Relaxed crystal structures

Sr3UN4 (Fmm2), relaxed in r2SCAN:
{"group": "Fmm2", "cell": {"a": 7.364, "b": 10.448, "c": 7.325}, "sites": [["Sr", "4a", 0, 0, 0], ["Sr", "8b", 0.25, 0.25, 0.2474], ["U", "4a", 0, 0, 0.513], ["N", "8c", 0, 0.1926, 0.4946], ["N", "8d", 0.2186, 0, 0.7161]]}

Sr2UN3Cl (P63/mmc), relaxed in r2SCAN:
{"group": "P6_3/mmc", "cell": {"a": 4.089, "c": 19.429}, "sites": [["U", "2c", "1/3", "2/3", 0.25], ["N", "2d", "1/3", "2/3", 0.75], ["N", "4f", "1/3", "2/3", 0.1519], ["Sr", "4f", "1/3", "2/3", 0.6077], ["Cl", "2a", 0, 0, 0]]}

Sr2UN3Cl (P-6m2), relaxed in r2SCAN:
{"group": "P-6m2", "cell": {"a": 4.08, "c": 9.807}, "sites": [["U", "1d", "1/3", "2/3", 0.5], ["N", "1f", "2/3", "1/3", 0.5], ["N", "2h", "1/3", "2/3", 0.3056], ["Sr", "2i", "2/3", "1/3", 0.2174], ["Cl", "1a", 0, 0, 0]]}

Sr2UN3Br (P-6m2), relaxed in r2SCAN:
{"group": "P-6m2", "cell": {"a": 4.104, "c": 10.076}, "sites": [["U", "1d", "1/3", "2/3", 0.5], ["N", "1f", "2/3", "1/3", 0.5], ["N", "2h", "1/3", "2/3", 0.3111], ["Sr", "2i", "2/3", "1/3", 0.2263], ["Br", "1a", 0, 0, 0]]}

Sr2UO5 (P21/c), relaxed in r2SCAN:
{"group": "P2_1/c", "cell": {"a": 8.1, "b": 5.678, "c": 11.926, "beta": 108.5}, "sites": [["U", "2a", 0, 0, 0], ["U", "2b", 0.5, 0, 0], ["Sr", "4e", 0.3389, 0.4989, 0.1378], ["Sr", "4e", 0.8435, 0.4315, 0.1813], ["O", "4e", 0.2508, 0.8461, -0.0014], ["O", "4e", 0.1081, 0.2089, 0.1419], ["O", "4e", 0.555, 0.17, 0.1651], ["O", "4e", -0.0186, 0.2596, 0.8792], ["O", "4e", 0.3947, 0.2981, 0.9262]]}

Sr2UN3Br (P63/mmc), relaxed in r2SCAN:
{"group": "P6_3/mmc", "cell": {"a": 4.109, "c": 20.056}, "sites": [["U", "2c", "1/3", "2/3", 0.25], ["N", "2d", "1/3", "2/3", 0.75], ["N", "4f", "1/3", "2/3", 0.1551], ["Sr", "4f", "1/3", "2/3", 0.6127], ["Br", "2a", 0, 0, 0]]}

Sr2UN3Br (P4/nmm), relaxed in r2SCAN:
{"group": "P4/nmm", "origin": 2, "cell": {"a": 4.292, "c": 15.088}, "sites": [["U", "2c", 0.25, 0.25, 0.2133], ["N", "2c", 0.25, 0.25, 0.0802], ["N", "4f", 0.75, 0.25, 0.2326], ["Sr", "2c", 0.25, 0.25, 0.914], ["Sr", "2c", 0.25, 0.25, 0.66], ["Br", "2c", 0.25, 0.25, 0.423]]}

Sr2UN3Br (P21/c), relaxed in r2SCAN:
{"group": "P2_1/c", "cell": {"a": 15.061, "b": 6.097, "c": 6.074, "beta": 90.05}, "sites": [["U", "4e", 0.2133, 0.0006, 0.2503], ["N", "4e", 0.0801, 0.0292, 0.2468], ["N", "4e", 0.2358, 0.2363, 0.4873], ["N", "4e", 0.23, 0.7637, 1.013], ["Sr", "4e", 0.0853, 0.017, 0.7527], ["Sr", "4e", 0.3403, 0.0007, 0.7502], ["Br", "4e", 0.4235, 0.9952, 0.2498]]}

Sr2UN3F (P21/c), no spin, relaxed in r2SCAN:
{"group": "P2_1/c", "cell": {"a": 13.15, "b": 6.121, "c": 6.04, "beta": 90.39}, "sites": [["U", "4e", 0.2441, 0.0056, 0.2578], ["N", "4e", 0.0928, 0.0563, 0.256], ["N", "4e", 0.2814, 0.2596, 0.5259], ["N", "4e", 0.246, 0.7365, 0.9932], ["Sr", "4e", 0.0959, 0.0088, 0.7486], ["Sr", "4e", 0.3825, -0.0197, 0.7685], ["F", "4e", 0.4379, 0.9117, 0.2284]]}
